Relaxed point defects in Al2Ti5Mg2O15 (C2/m)

Each is one defect in a periodic cell, named by the atoms that it adds and removes. Nearby atoms may have rearranged, and its site needn't be the most stable one. Unless it was free, the lattice is the bulk crystal's, which may come from another functional.

One O vacancy (Al8Mg8O59Ti20, net moment 1.5 μB), relaxed in r2SCAN:
95
Lattice="8.9258 4.4944 0.0172 1.3899 5.9925 -9.3058 -2.7799 0 18.6117" pbc="T T T"
Ti 4.529 7.488 -8.768
O 1.287 5.992 -7.379
Al 7.121 7.503 -6.651
O 8.034 8.994 -6.523
Ti 1.198 4.514 -6.08
Mg 4.322 5.993 -5.628
O 5.715 7.494 -5.648
O 9.594 10.442 -4.636
Mg 5.794 7.627 -3.657
O 4.632 5.988 -3.577
O 7.361 8.926 -3.587
Ti 9.066 8.976 -3.253
O 2.275 4.492 -2.767
Al 3.172 5.996 -2.619
O 9.005 7.388 -2.039
O 5.937 4.502 -1.602
O 5.938 7.476 -1.606
O 3.713 3.002 -0.826
O 3.691 5.992 -0.843
Ti 5.787 5.992 -0.502
O 7.616 8.973 -0.066
O 1.327 1.493 0
O 1.301 4.484 0.018
O 7.607 5.988 -0.045
Ti 8.923 10.453 -0.036
Ti -0.002 0.035 0.064
Ti -0.006 2.972 0.054
Ti 3.12 4.502 0.524
Ti 3.107 7.492 0.499
O 5.22 4.497 0.84
O 5.214 7.491 0.83
O 2.975 2.995 1.588
O 2.971 5.999 1.575
O -0.106 2.995 1.925
O -0.145 5.986 1.929
Al 5.739 4.499 2.631
Al 5.735 7.487 2.62
O 6.65 5.994 2.767
O 6.638 8.985 2.777
Ti -0.206 4.474 3.216
Ti -0.215 1.5 3.303
O 1.495 1.493 3.616
O 1.481 4.518 3.588
O 4.319 4.491 3.601
O 4.322 7.491 3.599
Mg 2.9 3.022 3.665
Mg 2.934 5.996 3.673
O 8.209 7.534 4.673
Mg 4.591 4.511 5.613
Mg 4.599 7.468 5.614
O 3.116 3.072 5.694
O 3.219 5.991 5.684
O 6.019 5.989 5.706
O 5.978 9.044 5.716
Ti 7.717 5.985 6.045
Ti 7.68 8.999 6.056
O 0.87 1.489 6.53
O 0.845 4.526 6.562
Al 1.72 3.01 6.692
Al 1.878 5.918 6.721
O 7.618 4.461 7.364
O 7.625 7.515 7.367
O 4.537 4.497 7.731
O 4.538 7.494 7.738
O 2.294 2.997 8.458
O 2.328 5.986 8.481
Ti 4.405 2.994 8.788
Ti 4.431 5.992 8.819
O 6.243 9.003 9.246
O -0.104 1.5 9.334
O -0.092 4.506 9.327
O 6.245 5.996 9.26
Ti 7.542 7.507 9.271
Ti 1.73 4.489 9.819
O 3.834 4.489 10.158
O 3.837 7.494 10.169
O 1.587 2.997 10.882
O 1.598 5.986 10.898
O -1.52 3.005 11.242
Al 4.34 4.486 11.945
O 5.22 5.994 12.145
Ti -1.584 1.498 12.448
O 0.093 1.488 12.893
O 0.109 4.49 12.911
Mg 1.524 2.972 12.961
O 2.94 4.498 12.955
O 6.812 4.569 14
O 6.824 7.422 13.998
Mg 3.051 4.373 14.943
O 1.771 2.933 14.983
Ti -2.164 1.49 15.425
O -0.399 1.482 15.885
Al 0.448 3.051 16.04
O 6.199 4.605 16.57
Ti 3.037 2.998 18.114
